Relaxed structures: amorphous SiO2/HfO2 with an oxide layer of 75% Ac and 25% Be

Each slab has the added oxide between SiO2 below and HfO2 above. Learned potentials melted, quenched and relaxed it. DFT then relaxed only its middle, for up to 12 steps.

A slab (Ac6Be2Hf24O107Si24), relaxed in r2SCAN:
163
Lattice="10.5 0 0 0 10.5 0 0 0 29" pbc="T T F"
O 0.076 7.246 5.03
O 2.615 6.814 5.206
O 3.907 4.44 5.61
O 7.717 6.801 5.559
O 5.443 2.107 5.696
O 6.523 4.466 5.747
O 1.752 9.341 5.671
O 5.176 6.732 5.848
Si 1.427 7.761 5.781
O 3.986 0.092 5.856
Si 3.738 6.014 6.038
Si 9.23 7.217 5.959
O 6.92 10.473 6.042
O 9.103 8.836 6.145
Si 5.208 3.607 6.173
Si 6.545 5.991 6.315
Si 5.449 0.635 6.376
Si 2.524 10.424 6.603
O 1.488 1.186 6.829
Si 8.323 10.082 6.812
O 9.348 0.839 7.014
O 10.342 3.313 7.043
O 9.539 5.99 7.003
O 1.266 7.563 7.398
Si 0.108 1.765 7.524
O 3.376 6.123 7.623
O 5.057 3.62 7.79
Si 10.142 4.735 7.824
O 5.37 0.556 7.995
O 6.45 5.825 7.966
O 2.964 9.984 8.122
O 7.96 9.428 8.239
O 1.083 5.178 8.434
Si 2.001 6.512 8.394
Si 5.653 4.68 8.853
Si 4.172 0.146 9.001
O 9.151 4.31 9.012
O 0.579 1.825 9.076
O 3.302 1.379 9.71
O 4.363 4.857 9.832
Si 8.123 9.772 9.822
O 6.737 4.08 9.877
O 2.101 7.004 9.928
Si 1.84 1.993 10.094
O 4.802 9.636 10.052
O 7.422 0.676 10.218
Si 8.276 4.217 10.353
O 9.634 9.985 10.414
O 2.114 3.539 10.522
O 7.295 8.582 10.507
O 1.55 9.398 10.641
Si 3.487 4.252 11.029
O 5.146 7.238 10.997
Si 5.77 8.763 11.047
O 8.533 2.791 11.218
Si 1.734 7.909 11.23
O 1.131 1.305 11.424
O 8.676 5.317 11.414
Si 0.419 10.312 11.352
Si 7.674 1.429 11.638
O 4.105 3.159 12.048
O 3.23 5.507 12.015
O 0.434 7.49 12.144
O 6.214 1.823 12.161
Si 4.13 6.853 12.189
O 2.988 7.999 12.266
O 5.773 9.413 12.489
O 8.454 0.701 12.825
O 0.383 9.926 12.929
Si 5.412 2.9 13.017
O 6.377 4.174 13.287
Ac 9.154 4.179 13.379
Si 10.39 8.414 13.444
O 4.965 6.824 13.551
O 8.811 8.571 13.674
Be 8.166 10.017 13.875
Ac 2.222 1.863 14.197
O 4.722 2.352 14.358
Hf 6.223 5.724 14.654
Ac 5.031 9.23 14.691
O 0.547 7.928 14.836
O 2.621 10.151 14.796
O 0.482 3.533 14.851
O 8.186 5.516 15.056
O 7.447 10.137 15.228
O 4.944 4.872 15.827
O 6.2 7.316 15.975
O 3.101 7.456 16.128
O 7.124 2.333 16.182
Hf 1.908 8.992 16.223
O 5.23 0.548 16.327
Be 6.914 0.681 16.314
O 2.938 2.704 16.314
Hf 5.066 2.664 16.532
Ac 2.134 5.17 16.451
Ac 8.796 7.691 16.635
Ac 9.352 3.161 16.998
O 0.141 9.318 17.169
O 0.057 5.775 17.634
Hf 5.395 6.292 17.596
O 2.981 10.141 17.569
O 0.301 1.397 17.748
O 7.003 0.242 17.948
O 5.468 4.117 18.033
O 7.295 5.977 18.09
Hf 2.195 1.514 18.345
O 3.527 5.787 18.3
Hf 4.973 10.242 18.282
O 4.364 1.817 18.396
O 4.828 8.121 18.567
O 8.139 2.993 18.955
O 2.327 3.352 18.998
O 9.479 8.094 19.118
Hf 0.077 9.844 19.152
O 1.598 8.153 19.342
Hf 4.189 3.73 19.647
Hf 7.173 4.627 19.647
Hf 0.089 6.516 19.579
Hf 7.255 1.315 19.711
Hf 3.278 7.205 19.744
O 1.717 0.354 19.918
O 5.567 0.166 20.122
O 8.99 0.303 20.064
O 5.305 5.551 20.123
O 5.926 2.974 20.219
O 9.007 5.376 20.158
O 1.948 5.737 20.209
O 7.217 1.648 21.793
O 0.221 1.653 21.795
O 3.711 1.652 21.795
O 0.224 6.9 21.776
O 3.707 6.901 21.777
O 7.217 6.894 21.774
O 0.219 4.37 21.988
O 3.719 4.371 21.988
O 7.218 4.366 21.979
O 0.222 9.624 21.978
O 3.717 9.625 21.978
O 7.219 9.621 21.972
Hf 1.969 0.244 22.276
Hf 5.469 0.238 22.27
Hf 8.97 0.238 22.271
Hf 1.968 5.488 22.267
Hf 5.47 5.482 22.262
Hf 8.969 5.481 22.262
Hf 0.219 2.901 23.383
Hf 3.719 2.901 23.382
Hf 7.219 2.899 23.378
Hf 0.221 8.148 23.363
Hf 3.717 8.149 23.363
Hf 7.219 8.147 23.358
O 5.469 1.603 23.748
O 1.967 6.855 23.741
O 5.467 6.854 23.728
O 8.97 6.851 23.73
O 1.968 1.605 23.758
O 8.969 1.601 23.75
O 5.472 4.048 23.801
O 8.965 4.046 23.8
O 1.969 4.05 23.801
O 1.969 9.298 23.795
O 5.471 9.294 23.79
O 8.968 9.291 23.788

A slab (Ac6Be2Hf24O107Si24), relaxed in r2SCAN:
163
Lattice="10.5 0 0 0 10.5 0 0 0 29" pbc="T T F"
O 3.287 2.171 5.132
O 3.533 9.895 5.076
O 1.272 0.677 5.165
O 3.229 7.18 5.425
O 9.991 2.781 5.519
O 2.45 4.68 5.642
Si 2.821 0.724 5.679
O 5.011 3.895 5.819
O 9.232 0.253 5.868
Si 0.002 1.269 5.926
O 7.404 2.807 5.975
Si 3.462 3.5 6.038
Si 3.416 8.642 6.106
Si 2.376 6.126 6.337
Si 8.826 3.444 6.447
O 8.62 5.064 6.545
O 0.836 6.633 6.499
Si 6.089 3.212 6.823
O 1.993 8.897 6.902
O 4.726 8.61 7.039
O 7.237 9.408 6.993
O 6.768 6.92 7.239
Si 8.752 9.887 7.167
O 3.221 0.674 7.285
O 9.786 8.64 7.34
Si 0.744 7.982 7.429
O 0.48 1.343 7.485
O 5.498 1.942 7.645
O 3.233 3.182 7.638
Si 7.53 5.58 7.661
Si 6.188 8.374 7.657
O 6.457 4.384 7.874
O 3.021 6.167 7.851
O 9.069 2.975 7.988
Si 3.953 1.817 8.187
O 8.807 0.345 8.487
Si 9.789 1.639 8.546
O 1.146 7.553 8.994
O 8.028 6.055 9.149
O 6.219 8.783 9.198
Si 2.59 6.718 9.328
O 3.799 7.786 9.593
O 3.885 1.336 9.722
O 10.316 1.857 10.031
Si 5.128 8.275 10.273
Si 7.701 6.652 10.636
O 2.468 5.899 10.669
O 2.169 9.897 10.664
Si 3.482 0.241 10.887
O 6.04 7.118 11.013
O 8.574 7.956 10.99
O 4.801 9.654 11.098
O 8.086 1.982 11.429
Ac 0.503 8.502 11.544
Si 9.731 1.645 11.552
O 8.006 5.416 11.587
O 5.793 3.571 11.842
O 9.684 0.024 11.853
Ac 7.316 9.954 12.146
O 3.434 1.062 12.283
Si 6.993 2.732 12.48
O 0.037 2.493 12.592
Ac 4.099 5.048 12.581
Si 8.198 5.202 13.191
O 6.501 1.425 13.315
O 7.961 3.618 13.457
O 9.775 5.597 13.454
Si 2.986 0.496 13.744
O 2.384 3.366 13.746
O 1.39 7.384 13.673
Be 0.922 2.427 13.838
O 3.448 9.457 13.815
O 7.1 6.01 14.006
O 1.428 0.757 14.108
Si 0.046 6.729 14.334
O 9.496 7.991 14.285
O 7.239 9.48 14.439
O 4.848 3.739 14.731
O 4.035 6.486 14.678
O 3.81 1.375 14.878
Si 3.44 3.009 14.922
Hf 3.023 8.105 15.178
Si 8.425 8.759 15.295
O 0.295 2.592 15.399
O 0.529 6.005 15.691
Ac 6.289 1.167 15.77
O 9.298 10.03 15.847
Hf 0.475 0.593 16.126
Ac 6.013 5.561 16.09
O 2.708 3.34 16.311
O 1.725 9.393 16.269
O 7.819 7.717 16.358
Hf 0.8 4.238 16.499
O 7.3 3.252 16.686
O 4.236 8.715 16.655
O 1.953 1.121 17.508
O 9.883 1.189 17.819
O 9.862 4.055 17.835
O 4.445 0.95 17.94
O 4.653 4.06 17.907
Hf 3.032 9.849 17.894
O 7.189 0.797 18.033
Hf 8.296 2.51 18.238
O 1.95 4.73 18.22
O 0.132 7.631 18.209
Hf 3.076 2.737 18.359
Ac 8.352 7.834 18.733
O 6.232 6.279 18.8
O 2.966 7.671 18.765
Be 2.669 6.015 19.179
O 6.416 9.188 19.402
O 1.661 9.929 19.427
Hf 5.753 0.683 19.495
Hf 0.294 0.917 19.606
O 1.482 2.631 19.643
O 6.78 2.771 19.59
Hf 5.564 4.375 19.588
Hf 4.928 7.792 19.57
Hf 0.278 4.518 19.677
Hf 0.991 8.041 19.799
O 4.132 9.707 19.945
O 4.222 2.626 20.045
O 9.436 2.571 20.068
O 4.066 5.877 20.074
O 9.28 5.87 20.096
O 9.66 9.582 20.09
O 1.497 6.079 20.205
O 0.085 0.804 21.712
O 5.333 0.813 21.698
O 0.087 4.305 21.715
O 5.334 4.311 21.698
O 0.086 7.808 21.715
O 5.335 7.812 21.695
O 2.806 0.808 21.893
O 8.059 0.817 21.905
O 2.809 4.311 21.896
O 8.06 4.313 21.903
O 2.806 7.81 21.892
O 8.063 7.815 21.904
Hf 3.926 2.56 22.179
Hf 9.177 2.563 22.199
Hf 3.925 6.062 22.179
Hf 9.178 6.063 22.199
Hf 3.925 9.56 22.177
Hf 9.177 9.566 22.198
Hf 1.344 0.806 23.292
Hf 6.585 0.816 23.287
Hf 1.346 4.307 23.294
Hf 6.587 4.314 23.286
Hf 1.345 7.808 23.294
Hf 6.587 7.815 23.284
O 0.054 2.557 23.668
O 2.496 2.557 23.711
O 5.296 2.567 23.655
O 7.737 2.567 23.721
O 0.049 6.056 23.672
O 2.492 6.062 23.711
O 5.294 6.068 23.653
O 7.734 6.065 23.716
O 0.05 9.564 23.671
O 2.494 9.555 23.711
O 5.294 9.565 23.651
O 7.734 9.566 23.717

A slab (Ac6Be2Hf24O107Si24), relaxed in r2SCAN:
163
Lattice="10.5 0 0 0 10.5 0 0 0 29" pbc="T T F"
O 6.418 1.572 5.18
O 6.151 4.342 5.206
O 4.098 6.416 5.181
O 1.29 6.825 5.225
O 9.166 7.465 5.325
O 8.534 3.008 5.353
O 7.341 9.453 5.487
Si 6.956 3.012 5.749
O 4.811 10.078 5.745
O 0.769 2.7 5.752
O 10.021 4.987 5.815
Si 5.498 5.743 5.813
O 6.619 6.899 5.757
Si 6.309 0.128 5.939
Si 2.75 7.057 5.92
Si 10.364 6.546 5.955
Si 7.791 7.989 6.04
O 2.642 0.963 6.21
Si 9.867 3.431 6.16
O 2.774 8.665 6.151
Si 3.431 10.082 6.574
Si 2.055 2.389 6.708
O 3.116 3.634 6.729
O 5.06 5.32 7.32
O 2.64 6.227 7.314
O 6.863 2.955 7.383
O 6.517 0.387 7.524
O 10.346 6.828 7.566
O 8.091 8.083 7.647
O 9.66 3.035 7.735
Si 3.524 4.917 7.673
O 3.594 10.123 8.18
O 1.585 2.335 8.266
Si 6.589 1.735 8.41
Si 9.029 7.041 8.487
O 8.13 5.674 8.661
Si 0.223 2.893 8.94
O 3.203 4.567 9.168
O 5.339 2.191 9.322
O 7.811 1.348 9.363
O 0.022 4.413 9.541
O 9.433 7.934 9.761
Si 3.367 9.732 9.776
Si 9.001 4.864 9.938
O 10.212 1.909 10.111
O 4.129 8.361 10.279
O 1.829 9.552 10.29
O 3.863 0.516 10.641
Si 8.651 1.937 10.588
O 8.211 3.6 10.58
Si 4.683 1.914 10.772
Si 3.313 4.696 10.76
O 4.562 5.75 11.02
O 3.634 3.132 11.164
O 9.289 5.887 11.22
Si 9.583 7.506 11.288
O 2.037 5.145 11.541
Si 4.554 7.318 11.479
Si 1.211 9.421 11.805
O 6.051 7.717 11.929
O 0.571 7.852 11.853
O 8.199 1.356 11.967
O 5.501 1.848 12.127
O 8.53 8.203 12.287
O 0.109 10.433 12.254
O 3.617 7.364 12.805
O 2.434 9.585 12.935
Si 7.207 7.522 13.043
Ac 7.118 3.467 13.177
O 7.514 5.997 13.448
Ac 0.891 5.545 13.506
Ac 3.25 1.683 13.63
O 9.31 2.855 13.803
Ac 8.867 0.069 13.919
Si 3.006 8.386 13.948
O 1.343 3.048 13.95
O 7.121 8.316 14.446
O 1.843 7.628 14.722
O 5.028 3.225 14.839
O 7.095 1.421 14.879
Si 0.016 2.79 14.861
O 4.15 9.023 14.916
O 9.669 6.706 15.16
O 2.5 5.039 15.349
O 5.525 6.227 15.298
O 10.461 1.317 15.583
O 7.488 4.308 15.648
Hf 7.816 6.404 15.62
O 2.592 1.174 15.759
Hf 4.307 4.795 15.904
O 10.307 3.978 15.969
Hf 6.437 2.46 16.323
Hf 5.161 7.925 16.349
Be 3.611 0.398 16.591
Be 8.821 4.061 16.616
Ac 0.976 6.322 16.906
O 4.969 1.078 17.017
O 7.038 7.796 17.05
Hf 1.111 0.792 17.262
O 3.907 6.434 17.289
O 2.645 9.902 17.338
O 8.231 2.743 17.367
O 10.169 9.817 17.447
O 8.786 5.517 17.478
O 4.981 3.753 17.568
O 4.769 8.868 18.059
O 2.695 2.001 18.284
O 0.144 2.235 18.614
O 2.03 4.811 18.692
Hf 4.695 2.01 18.876
O 1.337 7.883 18.874
O 6.66 1.483 18.972
Hf 4.134 5.6 19.101
O 6.15 5.828 19.13
Hf 8.618 2.143 19.21
Hf 2.971 9.14 19.181
Hf 8.058 5.765 19.313
Hf 10.372 9.189 19.265
Ac 6.679 9.39 19.27
Hf 1.735 3.08 19.53
O 1.34 10.463 19.472
O 8.925 7.545 19.798
O 8.989 0.238 19.899
O 4.196 0.289 19.9
O 8.915 3.998 19.927
O 3.938 3.67 19.962
O 3.877 7.377 19.968
O 2.517 2.144 21.556
O 7.766 2.144 21.558
O 2.517 5.646 21.556
O 7.766 5.645 21.558
O 2.517 9.144 21.555
O 7.767 9.142 21.557
O 5.045 2.143 21.754
O 10.294 2.141 21.758
O 5.045 5.642 21.753
O 10.294 5.641 21.756
O 5.045 9.143 21.752
O 10.295 9.141 21.755
Hf 3.934 0.394 22.04
Hf 9.184 0.389 22.043
Hf 3.933 3.894 22.039
Hf 9.182 3.89 22.044
Hf 3.933 7.393 22.038
Hf 9.182 7.39 22.043
Hf 1.27 2.14 23.143
Hf 6.519 2.142 23.143
Hf 1.27 5.64 23.143
Hf 6.519 5.642 23.143
Hf 1.271 9.139 23.142
Hf 6.518 9.142 23.142
O 2.567 0.392 23.512
O 7.816 0.391 23.515
O 2.565 3.893 23.511
O 7.815 3.894 23.517
O 2.566 7.393 23.514
O 7.815 7.393 23.517
O 0.125 0.39 23.568
O 5.374 0.393 23.565
O 0.124 3.891 23.571
O 5.374 3.894 23.567
O 0.126 7.391 23.568
O 5.375 7.393 23.565

A slab (Ac6Be2Hf24O107Si24), relaxed in r2SCAN:
163
Lattice="10.5 0 0 0 10.5 0 0 0 29" pbc="T T F"
O 5.259 4.156 5.249
O 2.559 4.74 5.179
O 4.433 6.752 5.193
O 10.474 4.151 5.516
Si 4.066 5.213 5.627
O 2.59 8.597 5.626
O 5.955 1.586 5.734
O 5.133 9.379 5.689
O 7.864 3.404 5.927
O 10.284 9.016 5.904
Si 4.122 8.143 6.032
Si 6.244 3.152 6.113
Si 1.242 4.993 6.131
O 0.971 6.608 6.162
O 7.634 10.082 6.19
Si 6.064 0.06 6.347
Si 1.165 8.214 6.333
Si 9.262 3.897 6.591
Si 8.955 9.348 6.83
O 3.843 5.244 7.226
O 9.126 5.378 7.233
O 8.441 7.936 7.403
O 4.256 7.725 7.63
O 5.896 3.523 7.659
O 1.379 4.453 7.683
O 5.434 0.229 7.847
O 9.848 2.943 7.806
O 1.408 8.662 7.867
O 6.817 6.023 8.007
O 9.446 10.3 8.044
Si 8.358 6.497 8.083
Si 3.867 6.323 8.42
Si 6.134 4.733 8.721
Si 0.545 3.571 8.78
Si 4.498 0.14 9.148
Si 2.217 8.426 9.227
O 2.664 6.846 9.347
O 3.436 9.466 9.256
O 3.702 1.509 9.36
O 1.28 2.271 9.354
O 4.812 5.415 9.43
Si 8.808 0.046 9.528
O 8.032 1.419 9.596
O 8.632 6.503 9.699
O 7.756 9.298 9.83
O 7.09 4.424 10.031
O 0.29 4.557 10.019
O 5.513 0.06 10.418
Si 2.47 1.889 10.377
O 1.314 8.689 10.498
O 9.948 0.002 10.683
O 5.541 7.983 10.829
Si 6.462 9.243 10.805
Si 7.907 5.666 10.906
O 1.895 0.644 11.35
Ac 6.685 2.2 11.271
O 3.051 3.012 11.327
Si 0.758 9.912 11.399
Si 0.188 4.922 11.601
O 9.07 5.035 11.832
O 0.905 6.243 12.079
O 6.979 6.2 12.074
O 7.067 9.903 12.238
O 0.412 3.552 12.52
Ac 4.6 6.391 12.582
O 8.456 2.257 12.753
O 0.46 9.168 12.812
Be 0.997 7.544 13.065
O 5.299 2.439 13.252
Si 9.785 2.72 13.448
Ac 2.622 2.481 13.628
O 2.555 7.684 13.591
O 5.221 8.707 13.593
Si 6.568 9.576 13.733
O 2.96 4.894 13.926
O 0.186 1.598 14.164
O 2.539 0.085 14.444
O 0.281 7.035 14.549
Ac 8.317 6.264 14.642
O 6.232 0.394 14.685
Si 5.684 1.983 14.72
O 9.415 3.827 14.654
O 7.666 8.879 14.711
O 6.047 5.922 14.804
Hf 3.567 8.998 14.803
Hf 1.996 6.056 15.129
Ac 0.294 9.952 15.276
O 4.287 2.09 15.602
O 3.799 6.884 15.569
O 6.651 2.808 15.729
O 1.247 3.966 15.924
Be 5.162 6.275 15.932
Si 10.088 3.838 16.148
O 2.197 8.692 16.303
O 4.985 8.888 16.468
Hf 6.945 9.436 16.674
O 9.328 5.051 16.896
O 8.057 7.71 17.026
O 8.494 0.126 17.159
O 10.102 2.577 17.154
Hf 5.387 2.628 17.294
O 2.091 6.05 17.279
O 5.122 6.27 17.527
O 5.691 0.715 17.593
Hf 3.435 7.696 17.555
Hf 1.774 2.797 17.676
O 1.65 0.763 17.761
O 3.674 3.451 17.984
O 6.43 3.807 18.605
O 1.682 8.082 18.838
Hf 8.453 7.589 18.935
O 6.969 9.165 18.927
O 1.002 4.021 18.973
O 3.85 9.136 18.967
Hf 8.696 0.218 19.151
Ac 8.984 3.828 19.177
Hf 5.291 5.315 19.22
Hf 1.498 6.015 19.153
O 9.732 9.056 19.225
Hf 1.978 10.05 19.282
Hf 5.285 10.443 19.373
O 3.468 6.254 19.723
O 10.032 6.335 19.654
O 3.474 0.97 19.816
O 6.976 1.203 19.847
O 10.165 1.403 19.788
O 6.929 6.378 19.758
O 1.625 5.148 21.431
O 5.127 5.148 21.431
O 8.628 5.148 21.43
O 1.627 10.397 21.432
O 5.125 10.398 21.432
O 8.629 10.397 21.433
O 1.627 2.422 21.624
O 5.127 2.423 21.627
O 8.624 2.423 21.624
O 1.626 7.674 21.622
O 5.127 7.674 21.626
O 8.626 7.674 21.624
Hf 3.376 1.308 21.915
Hf 6.875 1.308 21.915
Hf 10.375 1.308 21.914
Hf 3.376 6.559 21.913
Hf 6.876 6.559 21.913
Hf 10.375 6.558 21.913
Hf 1.627 3.894 23.014
Hf 5.127 3.895 23.014
Hf 8.626 3.895 23.014
Hf 1.627 9.144 23.015
Hf 5.127 9.145 23.016
Hf 8.628 9.144 23.016
O 3.377 2.747 23.44
O 6.876 2.746 23.442
O 10.376 2.747 23.437
O 3.375 5.188 23.387
O 6.878 5.188 23.387
O 10.375 5.189 23.387
O 3.375 7.996 23.439
O 6.877 7.996 23.441
O 10.377 7.996 23.439
O 3.376 10.438 23.39
O 6.876 10.437 23.389
O 10.377 10.439 23.389

A slab (Ac6Be2Hf24O107Si24), relaxed in r2SCAN:
163
Lattice="10.5 0 0 0 10.5 0 0 0 29" pbc="T T F"
O 8.712 0.802 5.24
O 3.571 0.845 5.407
O 0.924 1.578 5.355
O 3.072 6.178 5.396
O 9.361 3.34 5.482
O 2.744 3.464 5.496
O 6.132 10.405 5.638
O 8.337 8.736 5.682
Si 9.87 1.815 5.82
O 0.664 5.128 5.804
Si 2.43 1.911 5.924
O 8.807 6.131 5.892
O 4.128 8.732 5.866
Si 2.249 4.91 6.045
Si 7.721 10.218 5.984
Si 9.651 4.77 6.226
Si 4.583 10.281 6.165
Si 3.612 7.319 6.452
Si 8.448 7.494 6.722
O 4.711 6.505 7.331
O 9.931 1.533 7.424
O 7.008 7.413 7.416
O 2.352 7.602 7.462
O 2.51 1.845 7.551
O 7.852 10.403 7.596
O 2.392 4.998 7.669
O 4.439 0.126 7.768
O 9.295 4.494 7.799
O 9.434 7.773 8
O 7.606 2.42 8.092
O 6.715 4.896 8.18
Si 6.062 6.389 8.191
Si 8.604 1.15 8.277
Si 2.115 6.365 8.501
Si 3.667 1.329 8.57
Si 7.96 3.932 8.551
O 4.771 2.489 8.946
O 0.695 6.492 9.269
Si 9.948 7.461 9.452
O 8.965 0.74 9.814
O 3.14 6.304 9.779
O 6.066 6.909 9.763
O 2.934 0.798 9.851
O 8.272 3.885 10.144
O 8.671 6.724 10.134
O 10.174 8.864 10.251
Si 4.529 2.811 10.535
O 7.535 9.107 10.45
Si 7.323 7.513 10.568
Si 8.969 9.887 10.726
O 3.008 3.344 10.899
O 0.293 3.602 10.878
O 5.458 4.078 11.02
O 3.834 8.422 11.166
Si 3.233 6.973 11.272
Si 9.272 3.781 11.399
O 5.037 1.589 11.468
Si 1.636 3.249 11.748
Ac 3.124 10.435 11.928
O 1.832 6.881 12.082
O 9.24 5.224 12.248
O 7.349 7.241 12.222
O 4.356 6.196 12.262
O 9.092 10.148 12.3
O 1.402 1.778 12.385
Si 5.162 4.843 12.407
O 8.779 2.712 12.511
O 1.64 4.358 12.959
Be 1.185 5.858 12.968
Si 7.983 5.909 12.964
O 6.7 4.943 13.065
Ac 6.263 2.16 13.493
O 4.482 3.907 13.531
O 4.327 0.759 13.939
Ac 10.097 1.261 13.89
Ac 7.571 9.002 14.236
O 8.508 6.48 14.404
O 0.653 6.125 14.471
O 5.135 8.481 14.452
O 7.838 0.75 14.619
Be 4.934 6.965 14.886
O 9.947 8.583 14.911
O 2.37 9.622 14.874
Si 9.945 6.96 15.111
Ac 2.876 4.55 15.182
Si 3.7 8.745 15.244
O 1.689 2.269 15.326
O 3.4 7.143 15.269
Hf 3.255 1.014 15.546
O 5.697 5.969 15.632
O 4.755 2.114 16.177
O 4.212 9.726 16.523
O 9.876 6.798 16.758
Ac 0.634 9.294 17.096
O 7.386 8.139 17.213
O 2.085 0.802 17.403
O 9.743 0.883 17.416
O 7.065 4.042 17.418
O 1.843 4.121 17.49
O 4.474 4.261 17.54
O 1.884 7.241 17.522
O 6.744 0.624 17.61
O 9.86 4.024 17.628
Hf 5.81 5.771 17.596
Hf 5.865 2.49 17.8
O 4.761 7.536 17.819
Hf 0.626 2.361 17.889
Hf 5.874 9.304 17.879
Hf 0.631 5.697 18.006
Hf 8.417 0.637 19.007
Hf 8.406 4.13 19.012
O 7.323 5.958 19.024
Hf 8.365 7.734 19.031
Hf 3.206 4.099 19.117
Hf 3.165 7.491 19.081
Hf 3.046 0.505 19.188
O 2.082 9.282 19.214
O 7.362 2.391 19.316
O 9.751 9.266 19.266
O 1.996 2.344 19.397
O 4.56 2.262 19.373
O 9.857 2.294 19.542
O 2.025 5.755 19.509
O 9.798 5.974 19.486
O 7.224 9.343 19.465
O 4.59 9.586 19.471
O 4.565 5.756 19.555
O 3.423 0.607 21.184
O 8.676 0.601 21.182
O 3.424 4.094 21.175
O 8.678 4.112 21.174
O 3.429 7.583 21.181
O 8.681 7.612 21.173
O 0.702 0.603 21.389
O 5.948 0.604 21.378
O 0.701 4.105 21.376
O 5.953 4.103 21.362
O 0.708 7.606 21.373
O 5.955 7.6 21.364
Hf 4.832 2.355 21.665
Hf 10.089 2.355 21.667
Hf 4.833 5.85 21.659
Hf 10.089 5.858 21.66
Hf 4.84 9.349 21.662
Hf 10.089 9.353 21.672
Hf 2.174 0.601 22.772
Hf 7.42 0.605 22.763
Hf 2.173 4.101 22.763
Hf 7.417 4.107 22.755
Hf 2.172 7.597 22.765
Hf 7.423 7.603 22.755
O 3.463 2.354 23.141
O 8.709 2.361 23.129
O 3.462 5.841 23.135
O 8.709 5.862 23.125
O 3.464 9.345 23.129
O 8.712 9.354 23.138
O 1.022 2.356 23.197
O 6.27 2.36 23.188
O 1.019 5.856 23.193
O 6.268 5.854 23.184
O 1.024 9.347 23.202
O 6.273 9.351 23.186

A slab (Ac6Be2Hf24O107Si24), relaxed in r2SCAN:
163
Lattice="10.5 0 0 0 10.5 0 0 0 29" pbc="T T F"
O 4.519 5.859 5.074
O 6.736 7.377 5.213
O 4.384 8.617 5.175
O 4.951 3.143 5.408
O 5.227 0.574 5.61
O 8.844 5.83 5.551
Si 5.155 7.275 5.597
O 8.979 3.137 5.75
O 2.621 10.382 5.862
O 0.638 4.596 6.007
Si 4.517 4.554 6.065
Si 8.043 7.101 6.147
Si 4.161 9.939 6.082
O 9.036 8.365 6.209
O 8.569 0.456 6.256
O 1.422 2.11 6.317
Si 9.541 4.578 6.266
Si 5.426 1.963 6.425
Si 8.461 1.982 6.772
O 3.075 4.313 6.758
Si 1.598 0.597 6.898
Si 1.624 3.633 6.872
O 6.899 2.22 6.991
Si 9.264 9.726 7.046
O 0.322 10.137 7.091
O 5.689 4.797 7.171
O 5.017 7.252 7.223
O 7.51 6.721 7.645
O 4.37 9.854 7.721
O 4.508 1.939 7.779
O 9.303 4.631 7.9
Si 6.006 6.187 7.944
O 9.339 2.092 8.153
O 2.257 0.732 8.377
O 1.1 3.578 8.425
O 8.564 9.489 8.513
Si 3.866 0.668 8.563
Si 10.008 3.449 8.785
O 6.083 6.027 9.542
O 4.133 0.776 10.137
Si 8.524 9.337 10.111
O 9.751 3.36 10.352
O 7.867 7.897 10.519
O 10.101 9.293 10.58
Si 6.908 6.576 10.844
O 7.707 10.469 10.916
O 2.217 9.667 11.015
O 0.687 1.25 11.199
Si 3.621 10.409 11.406
Si 0.726 10.136 11.48
O 4.855 9.389 11.594
Si 10.229 2.485 11.651
O 7.924 5.634 11.656
O 5.661 6.924 11.811
Si 7.536 0.854 12.299
O 6.49 2.03 12.344
O 8.993 1.696 12.388
Ac 9.93 7.124 12.535
Si 5.043 8.167 12.61
O 0.154 3.574 12.707
O 3.362 0.654 12.807
O 1.556 6.037 12.833
O 0.364 9.647 12.96
O 3.567 7.845 13.21
Ac 7.653 3.845 13.478
O 7.627 10.486 13.672
O 3.376 3.05 13.759
Si 2.7 6.587 13.763
O 5.972 8.447 13.873
Si 3.031 1.496 14.136
O 3.953 5.52 14.065
O 8.707 8.263 14.277
Be 7.308 9.081 14.415
O 1.508 1.478 14.639
O 9.676 5.85 14.612
Si 4.157 4.044 14.784
Ac 9.832 0.341 14.898
Ac 0.766 4.048 14.912
O 5.708 3.795 15.033
O 9.091 2.854 15.165
O 2.101 6.959 15.217
O 4.085 1.109 15.352
O 7.2 5.986 15.84
Ac 5.046 7.215 15.833
Hf 8.771 7.085 15.916
O 3.235 4.078 16.113
Be 1.904 8.255 16.082
O 7.174 8.817 16.141
O 0.405 8.868 16.299
O 3.323 8.816 16.448
Si 4.163 1.064 16.951
Ac 7.138 3.985 17.292
O 5.266 0.038 17.663
O 2.764 0.597 17.661
O 4.77 2.418 17.715
O 9.279 5.392 17.694
O 5.02 5.354 17.801
O 8.832 10.434 17.914
O 1.682 5.343 18.029
O 8.786 7.865 17.965
O 9.071 2.691 18.121
O 1.685 2.849 18.118
Hf 3.393 4.139 18.215
O 5.339 8.013 18.184
Hf 7.119 9.213 18.173
Hf 10.448 9.117 18.281
O 1.808 8.205 18.36
Hf 3.613 9.189 18.43
Hf 0.075 4.04 18.597
O 0.341 0.231 19.41
Hf 8.834 1.351 19.522
O 7.094 5.434 19.459
O 7 0.163 19.613
Hf 1.976 1.428 19.558
Hf 5.377 1.4 19.644
Hf 5.337 6.472 19.568
Hf 8.778 6.509 19.573
Hf 1.807 6.614 19.636
O 3.522 5.435 19.819
O 3.672 0.168 19.912
O 7.016 2.624 19.964
O 3.626 2.778 19.986
O 0.027 5.413 20.041
O 7.164 7.96 19.97
O 10.444 7.951 20
O 0.093 2.647 20.136
O 3.61 7.901 20.063
O 1.837 1.538 21.711
O 5.329 1.536 21.712
O 8.823 1.536 21.713
O 1.833 6.794 21.686
O 5.326 6.79 21.69
O 8.825 6.791 21.687
O 1.833 4.065 21.896
O 5.329 4.063 21.907
O 8.829 4.062 21.902
O 1.835 9.321 21.884
O 5.338 9.319 21.887
O 8.833 9.32 21.885
Hf 3.58 2.947 22.198
Hf 7.078 2.948 22.2
Hf 0.081 2.95 22.194
Hf 0.084 8.205 22.165
Hf 3.585 8.202 22.166
Hf 7.083 8.201 22.169
Hf 1.836 0.281 23.289
Hf 5.336 0.281 23.291
Hf 8.834 0.28 23.29
Hf 1.832 5.543 23.275
Hf 5.329 5.543 23.282
Hf 8.83 5.543 23.277
O 0.08 6.835 23.636
O 3.578 6.834 23.644
O 7.078 6.835 23.645
O 0.083 1.576 23.664
O 3.582 1.575 23.673
O 7.078 1.577 23.674
O 0.083 4.395 23.711
O 3.577 4.392 23.719
O 7.081 4.395 23.717
O 0.085 9.632 23.703
O 3.587 9.631 23.703
O 7.087 9.632 23.708
